Relaxed structures from a DFT study of interstitial C next to interstitial O in SiC (P63mc)

They can include metastable forms and reference structures, such as a clean host or a free molecule. Learned potentials proposed many of the starting structures, and made any amorphous part.

A periodic cell (C201OSi200), relaxed in HSE06:
402
Lattice="15.3642 0 0 -7.6821 13.3058 0 0 0 20.1129" pbc="T T T"
Si 10.753 2.647 -0.001
Si 13.827 2.648 0.001
Si 3.072 5.311 -0.001
Si 6.144 5.313 0.002
Si 9.215 5.308 -0.001
Si 4.608 7.975 0.001
Si 7.68 7.974 0
Si 6.144 10.636 -0.001
Si 4.607 13.295 -0.001
C -1.549 13.196 1.735
C 7.677 2.645 1.846
C 4.607 2.652 1.842
C -3.082 10.565 1.804
C 0.001 10.589 1.835
C -4.628 13.301 1.841
C 1.546 2.645 1.888
C 10.742 2.643 1.89
C 13.827 2.646 1.888
C 0.001 5.302 1.884
C 3.076 5.304 1.886
C 6.144 5.31 1.895
C 9.208 5.297 1.888
C 12.287 5.3 1.884
C -1.539 7.949 1.868
C 10.747 7.949 1.873
C 1.538 7.959 1.877
C 4.608 7.974 1.887
C 7.68 7.973 1.887
C 3.069 10.634 1.881
C 6.144 10.637 1.885
C 9.218 10.633 1.879
C 1.537 13.296 1.862
C 4.605 13.295 1.886
C 7.68 13.296 1.884
Si 6.137 1.694 2.173
Si -3.137 12.323 2.362
Si 0.027 12.352 2.412
Si 0.005 1.763 2.518
Si 3.089 1.76 2.516
Si 9.201 1.76 2.518
Si 12.287 1.763 2.518
Si -1.537 4.42 2.516
Si 1.539 4.42 2.519
Si 4.611 4.425 2.527
Si 7.672 4.417 2.526
Si 10.749 4.419 2.519
Si -3.078 7.072 2.508
Si 0.001 7.074 2.509
Si 3.074 7.082 2.515
Si 6.144 7.09 2.521
Si 9.211 7.075 2.514
Si -4.621 9.719 2.494
Si -1.541 9.718 2.479
Si 1.54 9.729 2.5
Si 4.608 9.751 2.515
Si 7.681 9.75 2.515
Si -6.148 12.409 2.517
Si 3.069 12.408 2.514
Si 6.144 12.412 2.516
O 6.136 1.23 3.763
C -3.202 12.224 4.208
C 0.03 12.321 4.309
C 0.012 1.771 4.41
C 3.122 1.782 4.418
C 9.19 1.777 4.422
C 12.289 1.771 4.411
C -1.536 4.426 4.408
C 1.541 4.43 4.411
C 10.75 4.427 4.412
C 4.593 4.474 4.421
C 7.688 4.452 4.425
C -3.077 7.078 4.401
C 0.002 7.081 4.401
C 3.069 7.105 4.406
C 6.145 7.105 4.412
C 9.212 7.088 4.406
C -4.636 9.704 4.388
C -1.539 9.72 4.377
C 1.543 9.734 4.393
C 4.606 9.764 4.406
C 7.682 9.762 4.405
C -6.126 12.429 4.408
C 3.051 12.424 4.407
C 6.145 12.421 4.407
Si -1.632 12.993 4.556
Si 3.143 0 5.038
Si 9.182 -0.001 5.032
C 6.156 1.922 5.046
Si -1.531 2.655 5.032
Si 1.55 2.656 5.04
Si 10.756 2.657 5.042
Si 0.001 5.312 5.032
Si 3.059 5.346 5.041
Si 6.142 5.338 5.047
Si 9.226 5.334 5.041
Si 12.292 5.311 5.031
Si -1.537 7.958 5.02
Si 1.535 7.976 5.028
Si 4.606 7.991 5.031
Si 7.683 7.99 5.031
Si 10.746 7.959 5.027
Si -6.141 10.649 5.022
Si -3.103 10.559 4.991
Si 0.006 10.589 5.01
Si 3.066 10.645 5.026
Si 6.146 10.648 5.028
Si -7.669 13.302 5.03
Si 4.603 13.303 5.031
Si 4.528 2.774 5.201
Si 7.783 2.757 5.199
C 5.75 0.725 5.896
C 0.006 0.007 6.915
C 3.08 0 6.924
C 9.222 0.021 6.92
C 12.297 0.007 6.915
C -1.533 2.666 6.916
C 1.541 2.674 6.929
C 10.761 2.675 6.93
C -3.069 5.329 6.918
C -0.001 5.33 6.918
C 6.151 5.347 6.933
C 9.233 5.347 6.93
C 3.055 5.358 6.93
C -4.6 7.998 6.912
C -1.535 7.992 6.907
C 1.529 8.001 6.913
C 4.608 7.998 6.917
C 7.687 7.997 6.916
C -6.137 10.652 6.91
C -3.059 10.677 6.883
C -0.001 10.662 6.896
C 3.07 10.657 6.912
C 6.149 10.654 6.914
C 7.736 2.727 7.053
C 4.559 2.778 7.056
C 6.222 0.113 7.199
Si 1.547 0.891 7.548
Si 4.605 0.944 7.539
Si 10.767 0.896 7.547
Si 13.835 0.892 7.544
Si 0 3.554 7.548
Si 12.301 3.556 7.55
Si -1.535 6.219 7.544
Si -3.063 8.896 7.533
Si -0.004 8.89 7.537
Si 3.069 8.884 7.543
Si 6.148 8.882 7.544
Si 9.225 8.884 7.541
Si 1.533 11.549 7.543
Si 4.611 11.54 7.542
Si 7.69 11.54 7.541
Si -4.602 11.55 7.543
Si -1.521 11.586 7.55
Si 3.036 3.607 7.617
Si 6.144 3.594 7.617
Si 9.259 3.595 7.614
Si 1.526 6.235 7.55
Si 4.604 6.227 7.555
Si 7.69 6.23 7.555
Si 10.768 6.231 7.551
Si 7.757 0.943 7.672
C 1.531 0.902 9.442
C 10.762 0.9 9.443
C 13.83 0.896 9.436
C -0.004 3.561 9.44
C 12.298 3.56 9.441
C -1.536 6.224 9.435
C 1.529 6.232 9.441
C 4.607 6.223 9.448
C 7.687 6.223 9.448
C 10.764 6.229 9.441
C -3.068 8.893 9.426
C -0.002 8.892 9.43
C 3.072 8.884 9.435
C 6.147 8.881 9.436
C 9.222 8.884 9.433
C -4.605 11.549 9.436
C 4.611 11.541 9.434
C 7.685 11.541 9.433
C -1.533 11.559 9.44
C 1.537 11.551 9.438
C 4.571 0.933 9.48
C 7.723 0.925 9.53
C 3.044 3.586 9.489
C 6.15 3.57 9.492
C 9.247 3.581 9.488
Si -1.536 8 10.05
Si 0.002 0.01 10.056
Si 3.071 0.024 10.069
Si 6.131 0.044 10.053
Si 9.236 0.013 10.092
Si 12.296 0.009 10.058
Si -1.534 2.669 10.06
Si 1.525 2.673 10.075
Si 4.591 2.684 10.087
Si 7.7 2.696 10.105
Si 10.769 2.673 10.077
Si -3.068 5.335 10.059
Si -0.002 5.335 10.058
Si 3.062 5.35 10.079
Si 6.147 5.343 10.08
Si 9.23 5.35 10.079
Si -4.602 8.003 10.053
Si 1.532 8.003 10.055
Si 4.609 7.997 10.059
Si 7.686 7.998 10.059
Si -6.14 10.659 10.053
Si -3.068 10.667 10.053
Si -0.003 10.667 10.056
Si 3.073 10.657 10.055
Si 6.149 10.655 10.055
C -0.001 0.005 11.944
C 6.144 0.014 11.948
C 12.294 0.005 11.946
C -1.536 2.666 11.946
C -3.071 5.329 11.944
C -0.001 5.329 11.944
C -4.606 7.994 11.939
C -1.536 7.992 11.937
C 1.535 7.995 11.941
C 4.609 7.995 11.945
C 7.683 7.995 11.945
C -6.146 10.653 11.94
C -3.072 10.655 11.94
C 0.001 10.655 11.941
C 3.075 10.653 11.942
C 6.147 10.652 11.942
C 3.065 0.005 11.956
C 9.231 0.004 11.968
C 1.53 2.667 11.957
C 4.606 2.681 11.97
C 7.688 2.682 11.979
C 10.762 2.666 11.958
C 3.07 5.341 11.959
C 6.147 5.34 11.961
C 9.222 5.339 11.959
Si -0.002 1.777 12.576
Si 3.071 1.781 12.578
Si 6.144 1.787 12.579
Si 9.223 1.782 12.585
Si 12.296 1.777 12.578
Si -1.536 4.44 12.572
Si 1.535 4.443 12.576
Si 10.758 4.443 12.577
Si 4.608 4.451 12.584
Si 7.684 4.453 12.588
Si -3.072 7.104 12.566
Si 0 7.104 12.566
Si 3.072 7.111 12.576
Si 6.146 7.111 12.577
Si 9.22 7.111 12.575
Si -4.608 9.767 12.564
Si -1.536 9.766 12.563
Si 1.537 9.767 12.567
Si 4.611 9.766 12.57
Si 7.683 9.766 12.569
Si -6.148 12.424 12.573
Si -3.074 12.43 12.568
Si -0.002 12.429 12.569
Si 3.08 12.422 12.58
Si 6.147 12.424 12.571
C -0.003 1.773 14.467
C 3.07 1.776 14.467
C 6.145 1.777 14.468
C 9.221 1.775 14.472
C 12.293 1.773 14.468
C -1.537 4.435 14.464
C 1.536 4.438 14.466
C 4.609 4.443 14.472
C 7.681 4.443 14.474
C 10.755 4.437 14.467
C -3.074 7.096 14.458
C 0.001 7.096 14.458
C 3.074 7.102 14.465
C 6.145 7.103 14.468
C 9.216 7.101 14.464
C -4.613 9.757 14.455
C -1.536 9.756 14.454
C 1.54 9.758 14.457
C 4.61 9.759 14.463
C 7.68 9.759 14.462
C -6.151 12.417 14.463
C -3.075 12.418 14.458
C 0.001 12.419 14.46
C 3.078 12.417 14.468
C 6.145 12.418 14.463
Si 6.144 -0.001 15.072
Si -1.536 2.66 15.086
Si 1.534 2.661 15.081
Si 4.607 2.665 15.078
Si 7.682 2.664 15.08
Si 10.758 2.661 15.084
Si -3.073 5.322 15.082
Si 0 5.322 15.082
Si 3.072 5.327 15.084
Si 6.145 5.329 15.087
Si 9.219 5.327 15.085
Si -1.536 7.981 15.072
Si 1.537 7.984 15.079
Si 4.609 7.987 15.086
Si 7.681 7.986 15.085
Si 10.753 7.983 15.076
Si -3.077 10.641 15.066
Si 0.003 10.641 15.068
Si 3.075 10.643 15.082
Si 6.145 10.645 15.083
Si 9.216 10.643 15.079
Si -4.613 13.304 15.074
Si 1.539 13.303 15.078
Si 4.612 13.304 15.086
Si 7.679 13.304 15.083
C -3.081 10.628 16.947
C 0.006 10.629 16.949
C 1.533 2.657 16.965
C 4.606 2.659 16.962
C 7.682 2.658 16.964
C 10.756 2.655 16.968
C 13.827 2.655 16.973
C 0 5.315 16.968
C 3.072 5.32 16.969
C 6.144 5.322 16.972
C 9.217 5.318 16.969
C 12.29 5.314 16.969
C -1.536 7.97 16.955
C 1.539 7.974 16.964
C 4.609 7.979 16.973
C 7.68 7.978 16.972
C 10.749 7.972 16.961
C 3.074 10.636 16.968
C 6.144 10.639 16.97
C 9.214 10.636 16.964
C -4.616 13.298 16.957
C -1.538 13.294 16.955
C 1.539 13.297 16.961
C 4.61 13.299 16.971
C 7.678 13.299 16.968
Si 1.53 0.882 17.587
Si 4.603 0.88 17.569
Si 7.684 0.879 17.572
Si 10.756 0.88 17.592
Si 13.827 0.88 17.599
Si -0.001 3.541 17.598
Si 3.066 3.545 17.586
Si 6.144 3.546 17.584
Si 9.222 3.544 17.587
Si 12.291 3.54 17.599
Si -1.537 6.198 17.592
Si 1.535 6.201 17.596
Si 4.608 6.205 17.6
Si 7.681 6.205 17.6
Si 10.753 6.2 17.595
Si -3.076 8.85 17.574
Si 0 8.854 17.58
Si 3.072 8.863 17.597
Si 6.145 8.865 17.6
Si 9.217 8.863 17.594
Si -4.613 11.521 17.579
Si -1.538 11.504 17.552
Si 1.537 11.522 17.584
Si 4.609 11.525 17.598
Si 7.68 11.525 17.596
C -1.539 11.474 19.423
C 1.527 0.88 19.475
C 4.604 0.873 19.455
C 7.681 0.87 19.459
C 10.755 0.877 19.483
C 13.825 0.876 19.492
C -0.001 3.534 19.491
C 3.062 3.542 19.475
C 6.144 3.541 19.475
C 9.224 3.539 19.477
C 12.289 3.532 19.492
C -1.538 6.186 19.484
C 1.536 6.193 19.488
C 4.608 6.199 19.494
C 7.68 6.199 19.494
C 10.75 6.188 19.487
C -3.078 8.829 19.457
C 0 8.838 19.468
C 3.071 8.858 19.489
C 6.144 8.861 19.492
C 9.217 8.858 19.487
C -4.611 11.516 19.469
C 1.534 11.517 19.477
C 4.607 11.522 19.49
C 7.681 11.522 19.488
Si -1.541 13.24 19.997
Si 1.534 2.648 20.11
Si 4.594 2.657 20.061
Si 7.691 2.655 20.063
Si 0 5.306 20.111
Si 12.288 5.305 20.11
Si -1.539 7.956 20.094
Si 1.536 7.964 20.104
Si 10.75 7.959 20.101
Si -3.078 10.595 20.051
Si -0.001 10.606 20.068
Si 3.071 10.633 20.107
Si 9.217 10.633 20.105
Si -4.622 13.298 20.075
Si 1.538 13.295 20.087
Si 7.679 13.295 20.11

A periodic cell (C201OSi200, charge +2), relaxed in DD-r2SCAN (15.1% exact exchange):
402
Lattice="15.3472 0 0 -7.6736 13.2911 0 0 0 20.0951" pbc="T T T"
C 4.604 2.644 1.838
C 7.673 2.644 1.838
C -3.079 10.564 1.818
C 0.008 10.564 1.818
C -1.535 13.181 1.751
C -4.625 13.288 1.843
C 1.554 13.288 1.843
C 1.544 2.643 1.886
C 10.732 2.643 1.886
C 13.812 2.645 1.886
C 0.002 5.296 1.882
C 3.077 5.293 1.887
C 6.138 5.302 1.893
C 9.199 5.293 1.887
C 12.274 5.296 1.882
C -1.535 7.942 1.867
C 1.541 7.944 1.873
C 10.736 7.944 1.873
C 4.605 7.963 1.885
C 7.672 7.963 1.885
C 3.069 10.621 1.878
C 6.138 10.625 1.883
C 9.208 10.621 1.878
C 4.605 13.282 1.882
C 7.672 13.282 1.882
Si 6.138 1.706 2.153
Si -3.143 12.319 2.357
Si 0.072 12.319 2.357
Si 0.002 1.762 2.511
Si 3.081 1.762 2.5
Si 9.195 1.762 2.5
Si 12.275 1.762 2.511
Si -1.535 4.417 2.511
Si 1.537 4.417 2.512
Si 4.611 4.414 2.511
Si 7.666 4.414 2.511
Si 10.74 4.417 2.512
Si -3.073 7.066 2.504
Si 0.003 7.066 2.504
Si 3.076 7.07 2.509
Si 6.138 7.083 2.515
Si 9.201 7.07 2.509
Si -4.618 9.708 2.491
Si -1.535 9.707 2.471
Si 1.548 9.708 2.491
Si 4.606 9.738 2.509
Si 7.67 9.738 2.509
Si -6.149 12.393 2.503
Si 3.078 12.393 2.503
Si 6.138 12.397 2.51
O 6.138 1.235 3.754
C -3.175 12.269 4.245
C 0.104 12.269 4.245
C 0.007 1.769 4.405
C 3.114 1.776 4.413
C 9.163 1.776 4.413
C 12.27 1.769 4.405
C -1.535 4.423 4.403
C 1.539 4.424 4.406
C 4.607 4.435 4.419
C 7.67 4.435 4.419
C 10.738 4.425 4.406
C -3.073 7.075 4.396
C 0.003 7.075 4.396
C 3.076 7.081 4.402
C 6.138 7.092 4.408
C 9.201 7.081 4.402
C -4.624 9.708 4.386
C -1.535 9.72 4.373
C 1.553 9.709 4.386
C 4.604 9.75 4.401
C 7.673 9.75 4.401
C -6.131 12.41 4.401
C 3.06 12.41 4.401
C 6.138 12.407 4.402
Si -1.536 12.919 4.378
Si 0 -0.001 5.025
Si 12.277 0 5.025
Si -1.535 2.657 5.027
Si 1.531 2.661 5.034
Si 10.746 2.661 5.034
Si -0.003 5.31 5.026
Si 3.056 5.331 5.036
Si 6.138 5.337 5.046
Si 9.221 5.331 5.036
Si 12.279 5.31 5.026
Si -1.535 7.951 5.014
Si 1.54 7.955 5.021
Si 4.603 7.981 5.028
Si 7.674 7.981 5.028
Si 10.737 7.955 5.021
Si -3.094 10.559 4.994
Si 0.023 10.559 4.994
Si 3.068 10.63 5.02
Si 6.138 10.636 5.024
Si 9.208 10.63 5.02
Si -4.595 13.288 5.016
Si 1.524 13.289 5.016
C 6.139 1.827 5.08
Si 4.487 2.771 5.2
Si 7.789 2.771 5.2
C 6.138 0.613 5.83
C 0.003 0.009 6.908
C 3.1 0.025 6.913
C 9.177 0.025 6.913
C 12.274 0.009 6.908
C -1.535 2.664 6.909
C 1.535 2.674 6.921
C 10.742 2.674 6.921
C -3.068 5.326 6.91
C -0.002 5.326 6.91
C 3.057 5.347 6.922
C 6.138 5.342 6.928
C 9.22 5.347 6.922
C -4.598 7.995 6.904
C -1.535 7.988 6.898
C 1.527 7.995 6.904
C 4.601 7.992 6.91
C 7.676 7.992 6.91
C -6.132 10.65 6.904
C 3.061 10.65 6.904
C 6.138 10.644 6.907
C -3.064 10.669 6.88
C -0.007 10.669 6.88
C 4.556 2.74 7.041
C 7.721 2.74 7.04
C 6.139 0.165 7.135
Si 1.528 0.899 7.545
Si 10.749 0.899 7.545
Si 13.812 0.895 7.541
Si -0.009 3.556 7.545
Si 12.286 3.556 7.545
Si -1.535 6.214 7.538
Si 1.521 6.229 7.546
Si 10.756 6.229 7.546
Si -3.064 8.88 7.532
Si -0.007 8.88 7.532
Si 3.064 8.877 7.539
Si 6.138 8.876 7.541
Si 9.212 8.877 7.539
Si -4.602 11.537 7.541
Si -1.535 11.545 7.544
Si 1.532 11.537 7.541
Si 4.603 11.528 7.539
Si 7.674 11.528 7.539
Si 3.019 3.608 7.611
Si 6.138 3.607 7.622
Si 9.257 3.608 7.611
Si 4.596 6.23 7.554
Si 7.681 6.23 7.554
Si 4.514 0.995 7.684
Si 7.763 0.995 7.684
C 1.533 0.9 9.433
C 10.744 0.9 9.433
C 13.812 0.896 9.428
C -0.005 3.557 9.432
C 12.281 3.557 9.432
C -1.535 6.218 9.425
C 1.527 6.223 9.432
C 4.6 6.218 9.44
C 7.677 6.218 9.44
C 10.749 6.223 9.432
C -3.067 8.884 9.419
C -0.004 8.884 9.419
C 3.067 8.875 9.426
C 6.138 8.873 9.428
C 9.21 8.875 9.426
C -4.603 11.538 9.428
C 1.532 11.538 9.428
C 4.603 11.53 9.426
C 7.674 11.53 9.426
C -1.535 11.551 9.425
C 4.579 0.92 9.517
C 7.698 0.92 9.517
C 3.047 3.576 9.478
C 6.138 3.568 9.486
C 9.23 3.576 9.478
Si -4.601 7.994 10.049
Si -1.535 7.99 10.045
Si 1.53 7.994 10.049
Si -0.004 0.008 10.053
Si 3.047 0.008 10.087
Si 6.138 0.023 10.087
Si 9.229 0.008 10.087
Si 12.281 0.008 10.053
Si -1.535 2.668 10.055
Si 1.52 2.672 10.073
Si 4.589 2.7 10.107
Si 7.688 2.7 10.107
Si 10.757 2.672 10.073
Si -3.066 5.33 10.053
Si -0.004 5.33 10.053
Si 3.059 5.347 10.075
Si 6.138 5.347 10.079
Si 9.218 5.347 10.075
Si 4.602 7.992 10.055
Si 7.674 7.992 10.055
Si -6.141 10.645 10.05
Si 3.07 10.645 10.05
Si 6.138 10.644 10.05
Si -3.07 10.651 10.051
Si 0 10.651 10.051
C -0.002 0.007 11.934
C 12.279 0.007 11.934
C -1.535 2.664 11.935
C 1.528 2.665 11.947
C 10.748 2.665 11.947
C -3.069 5.324 11.933
C -0.002 5.324 11.933
C 3.066 5.333 11.949
C 9.21 5.333 11.949
C -4.603 7.986 11.929
C -1.535 7.984 11.926
C 1.532 7.986 11.929
C 4.603 7.986 11.935
C 7.674 7.986 11.935
C -6.14 10.642 11.931
C -3.069 10.644 11.929
C -0.001 10.644 11.929
C 3.07 10.642 11.931
C 6.138 10.641 11.931
C 3.06 0.006 11.954
C 6.138 0.011 11.953
C 9.216 0.006 11.954
C 4.6 2.677 11.968
C 7.677 2.677 11.968
C 6.138 5.334 11.952
Si -0.005 1.776 12.569
Si 3.062 1.781 12.578
Si 6.138 1.786 12.581
Si 9.215 1.781 12.578
Si 12.282 1.776 12.569
Si -1.535 4.436 12.563
Si 1.531 4.44 12.569
Si 10.746 4.44 12.569
Si 4.602 4.451 12.582
Si 7.675 4.451 12.582
Si -3.07 7.096 12.558
Si -0.001 7.096 12.558
Si 3.068 7.103 12.567
Si 6.138 7.105 12.57
Si 9.209 7.103 12.567
Si -4.606 9.754 12.558
Si -1.535 9.753 12.556
Si 1.536 9.754 12.558
Si 4.604 9.755 12.562
Si 7.672 9.755 12.562
Si -6.147 12.408 12.57
Si -3.073 12.411 12.569
Si 0.003 12.411 12.569
Si 3.077 12.408 12.57
Si 6.138 12.41 12.562
C -3.071 7.089 14.445
C 0.001 7.089 14.445
C -4.608 9.746 14.443
C -1.535 9.746 14.442
C 1.538 9.746 14.443
C 4.605 9.748 14.45
C 7.672 9.748 14.45
C 6.138 12.405 14.45
C -0.003 1.771 14.454
C 3.066 1.774 14.458
C 6.138 1.775 14.46
C 9.211 1.774 14.458
C 12.28 1.771 14.454
C -1.535 4.43 14.451
C 1.534 4.433 14.454
C 4.604 4.438 14.462
C 7.673 4.438 14.462
C 10.743 4.433 14.454
C 3.07 7.093 14.452
C 6.138 7.095 14.456
C 9.206 7.093 14.452
C -6.144 12.404 14.453
C -3.072 12.404 14.451
C 0.002 12.404 14.451
C 3.074 12.404 14.454
Si -1.535 2.658 15.073
Si 1.53 2.659 15.071
Si 4.601 2.662 15.07
Si 7.675 2.662 15.07
Si 10.747 2.659 15.071
Si -3.069 5.317 15.07
Si -0.001 5.317 15.07
Si 3.068 5.321 15.073
Si 6.138 5.324 15.076
Si 9.209 5.321 15.073
Si -1.535 7.971 15.06
Si 1.536 7.974 15.065
Si 4.604 7.978 15.073
Si 7.673 7.978 15.073
Si 10.741 7.974 15.065
Si -3.074 10.627 15.057
Si 0.003 10.627 15.057
Si 3.072 10.631 15.068
Si 6.138 10.633 15.07
Si 9.205 10.631 15.068
Si -4.609 13.289 15.066
Si -1.535 13.289 15.063
Si 1.539 13.289 15.066
Si 4.607 13.29 15.072
Si 7.67 13.29 15.072
C -1.535 7.962 16.941
C 1.538 7.964 16.948
C 10.738 7.964 16.948
C -3.077 10.616 16.935
C 0.006 10.616 16.935
C -4.61 13.283 16.947
C -1.535 13.278 16.942
C 1.539 13.283 16.947
C 1.531 2.654 16.951
C 4.602 2.655 16.95
C 7.675 2.655 16.95
C 10.746 2.654 16.951
C 13.812 2.653 16.957
C 0 5.309 16.954
C 3.07 5.313 16.955
C 6.138 5.316 16.957
C 9.207 5.313 16.955
C 12.276 5.309 16.954
C 4.605 7.97 16.957
C 7.672 7.97 16.957
C 3.072 10.624 16.951
C 6.138 10.627 16.955
C 9.205 10.624 16.951
C 4.606 13.285 16.953
C 7.67 13.285 16.953
Si -1.535 11.49 17.537
Si 1.528 0.881 17.571
Si 4.6 0.877 17.554
Si 7.677 0.877 17.554
Si 10.748 0.881 17.571
Si 13.812 0.88 17.581
Si -0.002 3.538 17.581
Si 3.063 3.541 17.569
Si 6.138 3.543 17.566
Si 9.214 3.541 17.569
Si 12.278 3.538 17.581
Si -1.535 6.191 17.576
Si 1.535 6.194 17.579
Si 4.603 6.198 17.583
Si 7.673 6.198 17.583
Si 10.742 6.194 17.579
Si -3.072 8.841 17.561
Si 0.001 8.841 17.561
Si 3.07 8.853 17.579
Si 6.138 8.856 17.583
Si 9.207 8.853 17.579
Si -4.608 11.508 17.564
Si 1.537 11.508 17.564
Si 4.605 11.512 17.579
Si 7.672 11.512 17.579
C 4.603 0.868 19.443
C 7.674 0.868 19.443
C -3.073 8.823 19.446
C 0.002 8.823 19.446
C -1.535 11.461 19.411
C 1.527 0.879 19.459
C 10.75 0.879 19.459
C 13.812 0.876 19.473
C -0.001 3.53 19.474
C 3.06 3.536 19.458
C 6.138 3.537 19.457
C 9.216 3.536 19.458
C 12.277 3.53 19.474
C -1.535 6.18 19.467
C 1.537 6.184 19.471
C 4.604 6.192 19.477
C 7.672 6.192 19.477
C 10.74 6.184 19.471
C 3.069 8.848 19.471
C 9.207 8.848 19.471
C 6.138 8.852 19.475
C -4.606 11.503 19.456
C 1.535 11.503 19.456
C 4.604 11.509 19.471
C 7.673 11.509 19.471
Si 4.59 2.654 20.033
Si 7.687 2.654 20.033
Si -3.075 10.586 20.035
Si 0.004 10.586 20.036
Si -1.535 13.222 19.977
Si 1.532 2.646 20.088
Si 10.745 2.646 20.088
Si 13.812 2.646 20.093
Si 0.001 5.3 20.09
Si 3.071 5.304 20.09
Si 6.138 5.308 20.091
Si 9.206 5.304 20.09
Si 12.276 5.3 20.09
Si -1.535 7.947 20.073
Si 1.538 7.952 20.082
Si 4.605 7.966 20.092
Si 7.672 7.966 20.092
Si 10.738 7.952 20.082
Si 3.071 10.62 20.084
Si 6.138 10.624 20.091
Si 9.205 10.62 20.084
Si -4.618 13.282 20.051
Si 1.548 13.282 20.051
Si 4.606 13.28 20.088
Si 7.67 13.28 20.088
